Relaxed point defects in AlGeP (P3m1)

Each is one defect in a periodic cell, named by the atoms that it adds and removes. Nearby atoms may have rearranged, and its site needn't be the most stable one. Unless it was free, the lattice is the bulk crystal's, which may come from another functional.

One interstitial Al atom (Al19Ge18P18, charge +3), relaxed in r2SCAN:
55
Lattice="-11.7602 0 0 -5.8801 -10.1847 0 -5.8801 3.3949 9.6404" pbc="T T T"
Al -9.793 -10.17 0.002
Al -5.885 -10.169 0.005
Al -11.753 -6.776 0
Al -7.839 -6.776 0.005
Al -3.926 -6.775 0
Al -13.717 -3.382 0.146
P -13.721 -7.91 0.731
P -9.798 -1.119 0.733
P -5.88 -1.12 0.733
P -9.803 -7.912 0.777
P -5.875 -7.911 0.779
P -11.749 -4.522 0.777
P -7.839 -4.505 0.778
P -3.928 -4.52 0.777
P -1.959 -1.107 0.78
Al -13.717 -7.782 3.048
Al -17.704 -7.854 3.112
Al -9.728 -7.853 3.109
Al -7.838 -4.583 3.109
Al -15.678 -4.498 3.132
Al -11.756 -4.499 3.131
Al -9.892 -1.157 3.052
Al -5.784 -1.158 3.052
Al -13.717 -1.103 3.135
P -17.627 -5.621 3.924
P -13.717 -5.596 3.917
P -9.808 -5.621 3.925
P -11.781 -2.25 3.913
P -15.654 -2.248 3.911
P -7.839 -2.183 3.919
P -9.763 1.139 3.912
P -5.909 1.143 3.909
P -13.717 1.151 3.922
Al -7.832 0.039 4.805
Ge -17.651 -5.668 6.284
Ge -9.783 -5.669 6.285
Ge -13.721 -5.625 6.271
Ge -15.676 -2.258 6.266
Ge -11.773 -2.263 6.267
Ge -13.722 1.14 6.284
Ge -7.843 -2.353 6.376
Ge -9.871 1.187 6.372
Ge -5.816 1.193 6.372
Ge -19.598 -6.793 7.141
Ge -13.727 -3.37 7.143
Ge -15.665 -6.718 7.155
Ge -11.775 -6.712 7.157
Ge -17.59 -3.411 7.151
Ge -9.856 -3.412 7.151
Ge -15.649 -0.024 7.151
Ge -11.801 -0.028 7.151
Ge -7.847 -0.004 7.255
Al -19.599 -6.78 9.621
Al -15.681 0.005 9.639
Al -11.758 0.004 9.639

One interstitial Al atom (Al19Ge18P18, charge -1), relaxed in r2SCAN:
55
Lattice="-11.7602 0 0 -5.8801 -10.1847 0 -5.8801 3.3949 9.6404" pbc="T T T"
Al -15.681 -6.818 0.015
Al -13.615 -3.483 0.039
Al -5.988 -3.485 0.04
Al -9.801 -9.999 0.071
P -13.704 -7.941 0.736
P -5.9 -7.941 0.734
P -11.698 -4.568 0.828
P -7.905 -4.566 0.828
P -3.92 -4.546 0.791
P -9.801 -1.159 0.759
P -5.853 -1.151 0.752
P -1.988 -1.151 0.754
P -9.802 -7.809 0.853
Al -17.666 -7.903 3.082
Al -13.694 -7.904 3.083
Al -9.799 -1.154 3.112
Al -13.731 -1.138 3.13
Al -5.867 -1.137 3.129
Al -9.797 -7.913 3.199
Al -15.678 -4.566 3.152
Al -11.748 -4.53 3.187
Al -7.85 -4.531 3.186
P -9.799 1.148 3.743
P -17.642 -5.666 3.896
P -13.715 -5.666 3.897
P -15.68 -2.282 3.888
P -11.756 -2.251 3.906
P -7.842 -2.251 3.903
P -13.715 1.127 3.87
P -5.882 1.128 3.874
P -9.8 -5.655 3.979
Ge -9.803 1.168 6.103
Ge -17.678 -5.651 6.285
Ge -9.802 -5.655 6.329
Ge -13.687 -5.65 6.285
Ge -15.683 -2.27 6.255
Ge -11.75 -2.262 6.295
Ge -7.85 -2.265 6.291
Ge -13.737 1.13 6.262
Ge -5.87 1.132 6.262
Ge -17.634 -3.38 7.143
Ge -13.731 -3.378 7.143
Ge -15.685 -0.014 7.119
Ge -19.617 -6.81 7.157
Ge -11.748 -6.808 7.156
Ge -15.682 -6.716 7.177
Ge -9.8 -3.391 7.167
Ge -11.773 0.013 7.158
Ge -7.834 0.01 7.155
Al -9.804 1.176 8.696
Al -17.644 -3.4 9.62
Al -13.721 -3.398 9.621
Al -15.682 -0.019 9.61
Al -13.716 3.359 9.623
Al -5.886 3.359 9.623

One interstitial Ge atom (Al18Ge19P18, charge +2), loosely relaxed in r2SCAN:
55
Lattice="-11.7602 0 0 -5.8801 -10.1847 0 -5.8801 3.3949 9.6404" pbc="T T T"
Al -17.58 -10.148 0.043
Al -9.861 -10.148 0.044
Al -13.72 -3.478 0.04
P -7.841 -4.528 0.728
P -13.72 -7.924 0.754
P -9.799 -7.899 0.766
P -5.881 -7.901 0.766
P -11.735 -4.54 0.765
P -3.945 -4.54 0.765
P -9.783 -1.142 0.763
P -5.899 -1.143 0.762
P -1.96 -1.137 0.837
Al -17.643 -7.912 3.127
Al -13.719 -7.915 3.109
Al -9.797 -7.911 3.126
Al -15.685 -4.512 3.123
Al -11.754 -4.514 3.124
Al -7.839 -4.52 3.076
Al -9.801 -1.123 3.122
Al -5.877 -1.124 3.122
Al -13.719 -1.126 3.229
P -17.645 -5.643 3.866
P -13.721 -5.648 3.859
P -9.793 -5.643 3.868
P -15.69 -2.256 3.899
P -11.748 -2.257 3.898
P -7.839 -2.261 3.859
P -9.797 1.145 3.868
P -5.88 1.143 3.869
P -13.72 1.151 3.892
Ge -17.754 -5.613 6.21
Ge -13.72 -5.589 6.206
Ge -9.69 -5.616 6.213
Ge -7.837 -2.391 6.199
Ge -13.719 1.118 6.245
Ge -9.852 1.093 6.22
Ge -5.828 1.093 6.22
Ge -15.682 -2.27 6.253
Ge -11.755 -2.272 6.253
Ge -19.601 -6.823 7.131
Ge -15.771 -6.735 7.091
Ge -11.672 -6.736 7.092
Ge -17.624 -3.398 7.134
Ge -13.72 -3.363 7.126
Ge -9.813 -3.398 7.134
Ge -7.839 -0.131 7.079
Ge -15.65 -0.019 7.131
Ge -11.79 -0.021 7.133
Ge -7.844 2.257 7.918
Al -19.601 -6.785 9.625
Al -21.552 -3.404 9.627
Al -17.649 -3.404 9.627
Al -13.72 -3.39 9.613
Al -15.675 -0.003 9.614
Al -11.767 -0.004 9.615

One interstitial Ge atom (Al18Ge19P18, charge -2), loosely relaxed in r2SCAN:
55
Lattice="-11.7602 0 0 -5.8801 -10.1847 0 -5.8801 3.3949 9.6404" pbc="T T T"
Al -15.671 -6.816 0.036
Al -11.717 -6.821 0.014
Al -7.823 -6.808 0.015
Al -9.75 -3.455 0.001
Al -5.774 -3.375 0.001
Al -3.887 -0.069 0.037
Al -11.741 -0.025 0.032
Al -7.83 -0.036 0.017
Al -13.586 -3.489 0.099
P -9.77 -7.951 0.803
P -13.69 -7.943 0.759
P -5.874 -7.939 0.8
P -3.858 -4.58 0.841
P -7.774 -4.545 0.798
P -9.784 -1.187 0.77
P -1.908 -1.181 0.822
P -5.88 -1.13 0.829
P -11.652 -4.598 0.885
Al -13.654 -7.936 3.116
Al -9.777 -7.923 3.149
Al -9.758 -1.195 3.122
Al -17.581 -7.945 3.179
Al -15.655 -4.551 3.18
Al -11.708 -4.556 3.215
Al -7.801 -4.547 3.157
Al -13.698 -1.133 3.168
Al -5.87 -1.138 3.173
P -9.68 1.056 3.768
P -13.688 -5.674 3.916
P -17.607 -5.644 3.915
P -15.66 -2.271 3.913
P -11.736 -2.274 3.927
P -7.814 -2.295 3.929
P -13.715 1.134 3.86
P -5.844 1.129 3.898
P -9.758 -5.673 3.977
Ge -10.838 1.764 5.699
Ge -13.889 1.136 6.229
Ge -13.671 -5.668 6.281
Ge -17.719 -5.595 6.3
Ge -9.788 -5.631 6.338
Ge -15.706 -2.27 6.283
Ge -11.76 -2.273 6.295
Ge -7.87 -2.2 6.307
Ge -5.904 1.161 6.273
Ge -15.773 -0.013 7.143
Ge -19.628 -6.805 7.175
Ge -11.732 -6.783 7.185
Ge -15.681 -6.623 7.196
Ge -13.736 -3.396 7.156
Ge -9.798 -3.359 7.191
Ge -17.687 -3.336 7.175
Ge -11.985 -0.033 7.173
Ge -7.734 -0.003 7.275
Ge -9.737 1.044 7.954

One interstitial Ge atom (Al18Ge19P18, charge +1, atomic moments summing to 0.4 μB), loosely relaxed in r2SCAN:
55
Lattice="-11.7602 0 0 -5.8801 -10.1847 0 -5.8801 3.3949 9.6404" pbc="T T T"
Al -9.839 -10.15 0.039
Al -17.603 -10.149 0.037
Al -13.722 -3.471 0.034
P -7.841 -4.527 0.709
P -13.721 -7.927 0.753
P -9.796 -7.9 0.762
P -5.884 -7.9 0.762
P -11.733 -4.54 0.757
P -3.949 -4.54 0.758
P -9.79 -1.14 0.758
P -5.892 -1.14 0.758
P -1.959 -1.156 0.896
Al -7.839 -4.538 3.049
Al -17.638 -7.923 3.124
Al -13.719 -7.914 3.11
Al -9.799 -7.922 3.123
Al -15.684 -4.516 3.115
Al -11.752 -4.517 3.115
Al -9.796 -1.133 3.116
Al -5.882 -1.132 3.116
Al -13.719 -1.139 3.261
P -13.718 -5.639 3.842
P -7.839 -2.29 3.813
P -17.647 -5.654 3.857
P -9.789 -5.655 3.857
P -15.699 -2.264 3.913
P -11.739 -2.264 3.914
P -13.719 1.147 3.901
P -9.793 1.133 3.868
P -5.884 1.134 3.869
Ge -17.754 -5.613 6.207
Ge -13.72 -5.605 6.211
Ge -9.688 -5.613 6.207
Ge -7.834 -2.33 6.158
Ge -9.827 1.105 6.233
Ge -5.858 1.108 6.233
Ge -15.695 -2.272 6.271
Ge -11.742 -2.273 6.272
Ge -13.722 1.117 6.258
Ge -19.601 -6.818 7.131
Ge -15.776 -6.737 7.098
Ge -11.666 -6.734 7.099
Ge -17.654 -3.394 7.123
Ge -13.72 -3.371 7.121
Ge -9.78 -3.391 7.121
Ge -7.843 -0.115 7.122
Ge -15.67 -0.009 7.122
Ge -11.776 -0.011 7.123
Ge -7.845 2.323 8.021
Al -19.6 -6.79 9.627
Al -17.648 -3.406 9.615
Al -13.72 -3.395 9.599
Al -9.792 -3.405 9.613
Al -15.674 -0.001 9.604
Al -11.768 -0.002 9.604

One interstitial Ge atom (Al18Ge19P18, charge -1, atomic moments summing to 0.4 μB), loosely relaxed in r2SCAN:
55
Lattice="-11.7602 0 0 -5.8801 -10.1847 0 -5.8801 3.3949 9.6404" pbc="T T T"
Al -15.673 -6.812 0.036
Al -11.715 -6.817 0.013
Al -7.83 -6.803 0.016
Al -9.759 -3.442 0.004
Al -5.793 -3.379 0.027
Al -3.897 -0.073 0.042
Al -11.745 -0.018 0.03
Al -7.833 -0.022 0.022
Al -13.584 -3.487 0.097
P -9.771 -7.958 0.801
P -13.69 -7.931 0.763
P -5.88 -7.934 0.794
P -3.861 -4.572 0.83
P -7.792 -4.541 0.8
P -9.786 -1.173 0.77
P -1.911 -1.179 0.818
P -5.891 -1.13 0.834
P -11.651 -4.597 0.882
Al -13.652 -7.926 3.119
Al -9.76 -1.178 3.126
Al -17.59 -7.937 3.17
Al -9.773 -7.929 3.154
Al -11.699 -4.551 3.212
Al -15.655 -4.54 3.172
Al -7.812 -4.539 3.157
Al -13.699 -1.136 3.167
Al -5.875 -1.133 3.18
P -9.687 1.078 3.774
P -13.68 -5.665 3.915
P -17.615 -5.638 3.909
P -15.663 -2.266 3.916
P -11.733 -2.272 3.924
P -7.82 -2.286 3.936
P -13.711 1.128 3.887
P -5.846 1.132 3.917
P -9.755 -5.678 3.977
Ge -10.864 1.757 5.701
Ge -13.666 -5.662 6.271
Ge -9.783 -5.657 6.334
Ge -17.702 -5.587 6.28
Ge -15.694 -2.269 6.277
Ge -11.751 -2.298 6.284
Ge -7.873 -2.233 6.304
Ge -13.86 1.132 6.251
Ge -5.911 1.149 6.282
Ge -15.765 -0.016 7.143
Ge -19.601 -6.804 7.171
Ge -11.739 -6.793 7.179
Ge -15.674 -6.615 7.188
Ge -13.734 -3.396 7.154
Ge -9.798 -3.39 7.19
Ge -17.671 -3.338 7.166
Ge -11.963 -0.072 7.184
Ge -7.738 -0.038 7.266
Ge -9.74 1.065 7.935

One interstitial P atom (Al18Ge18P19, charge +1), loosely relaxed in r2SCAN:
55
Lattice="-11.7602 0 0 -5.8801 -10.1847 0 -5.8801 3.3949 9.6404" pbc="T T T"
Al -13.72 -10.156 0.022
Al -15.657 -6.808 0.021
Al -11.783 -6.808 0.023
Al -7.84 -6.776 0.017
Al -9.787 -3.402 0.016
Al -5.892 -3.401 0.018
Al -13.721 -3.412 0.062
Al -11.761 -0.001 0.054
Al -3.919 -0.001 0.059
P -9.795 -7.912 0.768
P -5.886 -7.913 0.767
P -11.741 -4.534 0.773
P -7.84 -4.527 0.791
P -3.94 -4.535 0.774
P -9.793 -1.14 0.767
P -5.889 -1.139 0.768
P -1.96 -1.14 0.8
P -13.721 -7.921 0.877
Al -17.663 -7.912 3.119
Al -9.779 -7.911 3.119
Al -15.695 -4.503 3.121
Al -11.743 -4.505 3.121
Al -7.839 -4.524 3.132
Al -9.805 -1.145 3.118
Al -5.874 -1.145 3.118
Al -13.72 -1.127 3.16
Al -13.72 -7.915 3.311
P -9.796 -5.65 3.886
P -17.642 -5.65 3.883
P -13.72 -5.59 3.87
P -15.685 -2.255 3.908
P -11.756 -2.256 3.909
P -7.839 -2.264 3.884
P -13.721 1.143 3.908
P -9.852 1.112 3.862
P -5.829 1.112 3.863
Ge -17.685 -5.65 6.225
Ge -9.75 -5.652 6.228
Ge -13.716 -5.499 6.209
Ge -7.839 -2.328 6.231
Ge -9.92 1.058 6.204
Ge -5.76 1.06 6.205
Ge -15.702 -2.27 6.263
Ge -11.742 -2.273 6.264
Ge -13.72 1.143 6.263
P -7.845 2.257 6.566
Ge -9.795 -3.412 7.149
Ge -19.597 -6.783 7.151
Ge -15.736 -6.752 7.211
Ge -11.7 -6.754 7.207
Ge -17.645 -3.413 7.15
Ge -13.725 -3.292 7.176
Ge -7.837 -0.103 7.212
Ge -15.592 -0.042 7.176
Ge -11.848 -0.041 7.177

One interstitial P atom (Al18Ge18P19, charge +3), loosely relaxed in r2SCAN:
55
Lattice="-11.7602 0 0 -5.8801 -10.1847 0 -5.8801 3.3949 9.6404" pbc="T T T"
Al -15.673 -6.799 0.015
Al -11.768 -6.799 0.015
Al -7.84 -6.776 0.001
Al -9.787 -3.402 0.001
Al -5.894 -3.402 0.001
Al -7.84 -0.001 0.015
Al -17.55 -10.133 0.067
Al -9.894 -10.132 0.072
Al -13.721 -3.494 0.063
P -1.962 -1.126 0.747
P -13.72 -7.927 0.767
P -9.798 -7.891 0.791
P -5.883 -7.893 0.789
P -11.732 -4.539 0.781
P -7.841 -4.528 0.77
P -3.949 -4.539 0.781
P -9.777 -1.15 0.79
P -5.906 -1.152 0.791
Al -17.641 -7.91 3.149
Al -13.72 -7.918 3.125
Al -15.681 -4.517 3.141
Al -11.759 -4.517 3.142
Al -7.841 -4.517 3.119
Al -9.801 -1.122 3.148
Al -5.88 -1.122 3.149
Al -9.8 -7.91 3.15
Al -13.72 -1.126 3.231
P -13.72 -5.654 3.881
P -17.639 -5.645 3.902
P -9.802 -5.646 3.905
P -15.687 -2.257 3.896
P -11.753 -2.257 3.898
P -7.841 -2.252 3.903
P -13.72 1.147 3.891
P -9.799 1.145 3.888
P -5.882 1.144 3.888
Ge -17.769 -5.6 6.238
Ge -13.724 -5.585 6.224
Ge -9.682 -5.608 6.242
Ge -7.84 -2.396 6.237
Ge -13.72 1.103 6.245
Ge -9.858 1.097 6.233
Ge -5.822 1.09 6.233
Ge -15.674 -2.266 6.253
Ge -11.762 -2.266 6.255
Ge -11.725 -6.779 7.149
Ge -7.838 -0.059 7.121
Ge -19.602 -6.85 7.161
Ge -15.724 -6.769 7.152
Ge -17.606 -3.389 7.166
Ge -13.719 -3.354 7.15
Ge -9.832 -3.394 7.167
Ge -15.644 -0.026 7.156
Ge -11.796 -0.025 7.156
P -7.85 2.256 7.986

One interstitial P atom (Al18Ge18P19, charge -1), loosely relaxed in r2SCAN:
55
Lattice="-11.7602 0 0 -5.8801 -10.1847 0 -5.8801 3.3949 9.6404" pbc="T T T"
Al -17.606 -10.151 0.035
Al -13.661 -3.432 0.009
Al -9.788 -3.433 0.007
P -5.846 -1.125 0.739
P -13.598 -7.951 0.773
P -9.848 -7.951 0.772
P -11.726 -4.581 0.783
P -7.815 -4.482 0.764
P -3.876 -4.485 0.766
P -9.783 -1.216 0.759
P -1.905 -1.214 0.759
P -16.477 -8.224 0.98
P -6.97 -8.218 0.98
Al -17.603 -7.948 3.093
Al -13.715 -7.937 3.133
Al -9.73 -7.935 3.131
Al -15.647 -4.537 3.122
Al -11.722 -4.549 3.136
Al -7.799 -4.538 3.12
Al -13.678 -1.125 3.114
Al -9.764 -1.126 3.114
Al -5.842 -1.104 3.094
P -15.656 -2.25 3.846
P -7.787 -2.253 3.847
P -17.603 -5.68 3.868
P -13.693 -5.663 3.899
P -9.752 -5.663 3.902
P -11.722 -2.273 3.886
P -5.842 1.147 3.916
P -13.67 1.115 3.979
P -9.777 1.114 3.979
Ge -17.602 -5.72 6.249
Ge -15.675 -2.273 6.197
Ge -11.721 -2.263 6.246
Ge -7.766 -2.27 6.199
Ge -13.69 -5.675 6.27
Ge -9.759 -5.675 6.273
Ge -13.709 1.074 6.319
Ge -9.735 1.073 6.319
Ge -5.843 1.139 6.296
Ge -13.712 -3.379 7.042
Ge -9.73 -3.377 7.041
Ge -19.572 -6.824 7.136
Ge -15.634 -6.826 7.137
Ge -17.602 -3.44 7.091
Ge -11.726 -6.766 7.169
Ge -15.674 -0.043 7.16
Ge -11.723 -0.02 7.154
Ge -7.772 -0.042 7.163
Al -21.266 -3.233 9.489
Al -13.942 -3.23 9.488
Al -17.603 -3.427 9.603
Al -11.725 0.009 9.621
Al -13.724 3.377 9.629
Al -9.726 3.375 9.629

One interstitial P atom (Al18Ge18P19, charge -3), loosely relaxed in r2SCAN:
55
Lattice="-11.7602 0 0 -5.8801 -10.1847 0 -5.8801 3.3949 9.6404" pbc="T T T"
Al -13.76 -10.172 0.031
Al -15.68 -6.809 0.027
Al -5.813 -3.334 0.024
Al -2.024 -3.336 0.024
Al -11.724 0.01 0.031
Al -3.922 -0.083 0.06
P -13.702 -7.906 0.729
P -5.9 -7.907 0.726
P -9.802 -1.176 0.731
P -9.801 -7.925 0.756
P -11.766 -4.528 0.754
P -7.835 -4.526 0.752
P -3.92 -4.665 0.886
P -6.032 -1.05 0.906
P -1.812 -1.051 0.91
Al -17.617 -7.925 3.072
Al -13.745 -7.927 3.073
Al -9.799 -7.879 3.097
Al -11.751 -4.532 3.099
Al -7.85 -4.53 3.097
Al -9.801 -1.111 3.075
Al -15.68 -4.572 3.173
Al -13.664 -1.086 3.194
Al -5.935 -1.086 3.19
P -9.802 1.125 3.784
P -17.665 -5.663 3.872
P -13.697 -5.664 3.874
P -9.8 -5.639 3.928
P -11.733 -2.284 3.881
P -7.866 -2.282 3.879
P -15.68 -2.25 3.881
P -13.727 1.195 3.878
P -5.874 1.193 3.877
Ge -11.765 -2.299 6.248
Ge -7.834 -2.298 6.247
Ge -13.747 1.117 6.245
Ge -5.86 1.117 6.245
Ge -17.657 -5.679 6.255
Ge -13.706 -5.68 6.257
Ge -9.8 -5.665 6.305
Ge -15.68 -2.281 6.255
Ge -9.807 1.124 6.368
Ge -17.643 -3.417 7.129
Ge -13.718 -3.416 7.129
Ge -15.683 -0.013 7.124
Ge -11.831 -0.047 7.129
Ge -7.779 -0.044 7.127
Ge -19.605 -6.812 7.165
Ge -11.757 -6.812 7.165
Ge -15.682 -6.734 7.167
Ge -9.8 -3.394 7.163
P -9.798 1.147 8.85
Al -17.63 -3.39 9.61
Al -13.733 -3.39 9.611
Al -15.681 -0.03 9.604

One interstitial P atom (Al18Ge18P19, charge -2, atomic moments summing to 0.5 μB), loosely relaxed in r2SCAN:
55
Lattice="-11.7602 0 0 -5.8801 -10.1847 0 -5.8801 3.3949 9.6404" pbc="T T T"
Al -15.66 -6.84 0.027
Al -3.803 -0.074 0.002
Al -11.681 0.009 0.034
Al -7.794 -0.034 0.011
Al -13.745 -3.363 0.174
P -13.68 -7.946 0.731
P -5.9 -7.906 0.726
P -9.75 -1.176 0.733
P -9.788 -7.94 0.763
P -11.736 -4.549 0.779
P -7.807 -4.521 0.751
P -5.86 -1.134 0.801
P -3.897 -4.69 0.92
P -1.773 -1.063 0.94
Al -17.668 -7.901 3.07
Al -13.73 -7.924 3.074
Al -9.819 -7.886 3.11
Al -11.751 -4.533 3.134
Al -7.85 -4.512 3.107
Al -9.8 -1.132 3.077
Al -5.894 -1.112 3.141
Al -15.682 -4.574 3.216
Al -13.663 -1.084 3.233
P -9.832 1.137 3.695
P -13.697 -5.672 3.906
P -17.675 -5.649 3.894
P -9.797 -5.639 3.933
P -15.668 -2.255 3.895
P -11.732 -2.282 3.914
P -7.852 -2.251 3.894
P -13.751 1.192 3.899
P -5.894 1.16 3.891
Ge -9.908 1.176 6.166
Ge -13.718 -5.669 6.279
Ge -9.809 -5.655 6.306
Ge -17.697 -5.639 6.265
Ge -15.718 -2.27 6.259
Ge -11.781 -2.285 6.275
Ge -7.886 -2.236 6.289
Ge -13.825 1.13 6.256
Ge -5.94 1.142 6.286
Ge -15.717 -6.725 7.132
Ge -17.686 -3.373 7.135
Ge -13.752 -3.394 7.128
Ge -15.76 -0.014 7.129
Ge -11.875 -0.013 7.099
Ge -19.622 -6.804 7.162
Ge -11.766 -6.787 7.173
Ge -9.821 -3.393 7.171
Ge -7.929 0.051 7.178
P -9.645 1.07 8.707
Al -17.616 -3.409 9.615
Al -13.734 -3.382 9.614
Al -15.662 -0.035 9.609
Al -11.634 -0.032 9.605

Al in place of one P atom (Al19Ge18P17, charge +2), relaxed in r2SCAN:
54
Lattice="-11.7602 0 0 -5.8801 -10.1847 0 -5.8801 3.3949 9.6404" pbc="T T T"
Al -9.798 -3.411 0.012
Al -3.917 -0.015 0.022
Al -13.706 -3.415 0.058
Al -5.894 -3.416 0.06
P -13.684 -7.898 0.673
P -5.911 -7.897 0.681
P -9.797 -1.11 0.737
P -9.798 -7.926 0.779
P -11.743 -4.528 0.806
P -7.856 -4.53 0.808
P -3.92 -4.537 0.786
P -5.881 -1.138 0.777
P -1.954 -1.137 0.777
Al -17.822 -7.81 3.002
Al -13.53 -7.822 2.991
Al -9.797 -7.897 3.135
Al -15.675 -4.519 3.129
Al -9.785 -1.346 3.053
Al -13.72 -1.125 3.121
Al -5.862 -1.127 3.12
Al -11.742 -4.524 3.157
Al -7.857 -4.526 3.158
P -17.637 -5.621 3.927
P -13.718 -5.631 3.923
P -9.799 -5.649 3.941
P -15.67 -2.254 3.866
P -11.772 -2.245 3.939
P -7.807 -2.249 3.941
P -13.741 1.118 3.934
P -5.851 1.114 3.935
Al -9.798 1.26 3.924
Ge -15.681 -2.267 6.198
Ge -17.641 -5.677 6.264
Ge -13.726 -5.679 6.262
Ge -9.802 -5.67 6.285
Ge -11.757 -2.276 6.285
Ge -7.843 -2.275 6.285
Ge -9.813 1.047 6.261
Ge -13.713 1.144 6.268
Ge -5.894 1.145 6.269
Ge -19.598 -6.802 7.15
Ge -17.6 -3.397 7.119
Ge -13.754 -3.399 7.117
Ge -15.68 -6.815 7.162
Ge -11.762 -6.8 7.151
Ge -9.797 -3.42 7.154
Ge -15.68 -0.029 7.151
Ge -11.789 -0.046 7.225
Ge -7.814 -0.041 7.221
Al -19.574 -6.79 9.63
Al -11.781 -6.788 9.633
Al -17.598 -3.376 9.608
Al -13.754 -3.378 9.608
Al -9.798 -3.382 9.634

Al in place of one P atom (Al19Ge18P17, charge +4), relaxed in r2SCAN:
54
Lattice="-11.7602 0 0 -5.8801 -10.1847 0 -5.8801 3.3949 9.6404" pbc="T T T"
Al -11.76 -6.783 0.005
Al -13.712 -3.411 0.017
Al -9.806 -3.411 0.015
P -13.708 -7.956 0.802
P -9.814 -7.955 0.802
P -11.759 -4.531 0.784
P -7.82 -4.496 0.804
P -3.938 -4.496 0.804
P -9.768 -1.142 0.796
P -5.879 -1.13 0.783
P -1.991 -1.145 0.795
Al -11.758 -4.52 3.141
Al -5.879 -1.122 3.136
Al -13.711 -7.894 3.167
Al -9.807 -7.894 3.167
Al -15.655 -4.509 3.164
Al -7.862 -4.509 3.164
Al -13.704 -1.136 3.161
Al -9.814 -1.136 3.163
Al -17.639 -7.895 3.607
P -17.638 -5.596 3.908
P -13.71 -5.64 3.908
P -9.807 -5.641 3.908
P -11.76 -2.265 3.902
P -15.672 -2.243 3.906
P -7.847 -2.243 3.908
P -13.743 1.129 3.906
P -9.776 1.13 3.909
P -5.879 1.145 3.915
Ge -11.761 -2.213 6.245
Ge -17.636 -5.678 6.28
Ge -13.763 -5.685 6.253
Ge -9.752 -5.687 6.253
Ge -15.759 -2.228 6.257
Ge -7.763 -2.23 6.26
Ge -5.88 1.017 6.258
Ge -13.719 1.122 6.284
Ge -9.798 1.121 6.286
Ge -19.579 -6.808 7.144
Ge -15.694 -6.809 7.146
Ge -11.757 -6.82 7.054
Ge -13.742 -3.382 7.07
Ge -9.782 -3.386 7.07
Ge -11.759 0.021 7.149
Ge -17.641 -3.432 7.157
Ge -15.656 0.002 7.169
Ge -7.863 0 7.172
Al -11.766 -4.527 8.487
Al -17.639 3.012 9.534
Al -21.277 -3.229 9.561
Al -14.003 -3.229 9.561
Al -11.759 0.026 9.627
Al -13.7 3.377 9.621
Al -9.818 3.377 9.622

Al in place of one P atom (Al19Ge18P17, charge +1, atomic moments summing to 0.2 μB), relaxed in r2SCAN:
54
Lattice="-11.7602 0 0 -5.8801 -10.1847 0 -5.8801 3.3949 9.6404" pbc="T T T"
Al -13.703 -3.414 0.044
Al -5.893 -3.416 0.045
Al -3.918 0.008 0.035
P -13.691 -7.909 0.687
P -5.903 -7.909 0.69
P -9.797 -1.159 0.707
P -9.797 -7.915 0.799
P -11.745 -4.538 0.805
P -7.85 -4.539 0.805
P -3.918 -4.539 0.782
P -5.881 -1.137 0.78
P -1.955 -1.136 0.78
Al -17.763 -7.822 3.023
Al -13.591 -7.821 3.02
Al -9.798 -1.305 3.043
Al -15.675 -4.517 3.129
Al -13.711 -1.132 3.126
Al -5.882 -1.13 3.126
Al -9.796 -7.901 3.152
Al -11.75 -4.529 3.161
Al -7.846 -4.53 3.161
P -9.798 -5.654 3.941
P -17.633 -5.629 3.921
P -13.718 -5.63 3.92
P -15.677 -2.251 3.863
P -11.773 -2.275 3.921
P -7.818 -2.275 3.922
P -13.722 1.118 3.929
Al -9.792 1.128 3.942
P -5.869 1.12 3.929
Ge -15.681 -2.26 6.202
Ge -17.635 -5.656 6.273
Ge -13.729 -5.657 6.274
Ge -9.801 -5.664 6.29
Ge -11.754 -2.251 6.277
Ge -7.85 -2.25 6.276
Ge -13.707 1.143 6.272
Ge -5.895 1.145 6.271
Ge -9.808 1.157 6.303
Ge -19.59 -6.798 7.144
Ge -11.767 -6.797 7.144
Ge -17.617 -3.389 7.113
Ge -13.739 -3.39 7.111
Ge -9.799 -3.411 7.145
Ge -15.678 -0.033 7.129
Ge -15.678 -6.783 7.201
Ge -11.763 -0.029 7.21
Ge -7.831 -0.027 7.207
Al -17.607 -3.383 9.607
Al -13.746 -3.384 9.607
Al -9.797 -3.387 9.626
Al -15.678 -0.037 9.625
Al -13.707 3.382 9.629
Al -5.889 3.382 9.629

Al in place of one P atom (Al19Ge18P17, charge +3, atomic moments summing to 0.4 μB), loosely relaxed in r2SCAN:
54
Lattice="-11.7602 0 0 -5.8801 -10.1847 0 -5.8801 3.3949 9.6404" pbc="T T T"
Al -13.707 -3.411 0.009
Al -9.814 -3.411 0.007
Al -11.762 -0.187 0.082
P -13.703 -7.953 0.811
P -9.821 -7.956 0.812
P -11.761 -4.544 0.78
P -7.828 -4.495 0.808
P -3.933 -4.494 0.809
P -9.765 -1.154 0.802
P -1.996 -1.156 0.801
P -5.881 -1.125 0.785
Al -11.759 -4.52 3.145
Al -5.878 -1.11 3.141
Al -17.641 -7.969 3.247
Al -13.711 -7.903 3.182
Al -9.81 -7.903 3.183
Al -15.674 -4.526 3.169
Al -7.845 -4.525 3.168
Al -13.725 -1.145 3.166
Al -9.794 -1.144 3.166
P -17.64 -5.675 3.86
P -13.712 -5.64 3.923
P -9.806 -5.64 3.924
P -15.689 -2.257 3.9
P -11.759 -2.262 3.916
P -7.827 -2.255 3.896
P -13.74 1.122 3.895
P -9.782 1.123 3.897
P -5.88 1.155 3.96
Ge -17.637 -5.705 6.232
Ge -15.77 -2.229 6.245
Ge -7.74 -2.231 6.24
Ge -13.756 -5.676 6.278
Ge -9.761 -5.674 6.279
Ge -11.757 -2.219 6.272
Ge -5.88 1.048 6.315
Ge -13.714 1.126 6.267
Ge -9.801 1.124 6.268
Ge -19.577 -6.808 7.141
Ge -15.7 -6.81 7.143
Ge -11.758 -6.792 7.146
Ge -17.637 -3.45 7.123
Ge -13.759 -3.37 7.095
Ge -9.753 -3.365 7.089
Ge -11.759 0.031 7.146
Ge -15.65 -0.001 7.162
Ge -7.867 -0.005 7.165
Al -11.758 -4.503 8.469
Al -17.641 -3.397 9.62
Al -21.288 -3.233 9.57
Al -13.991 -3.239 9.577
Al -11.76 0.024 9.63
Al -13.705 3.377 9.625
Al -9.816 3.374 9.626
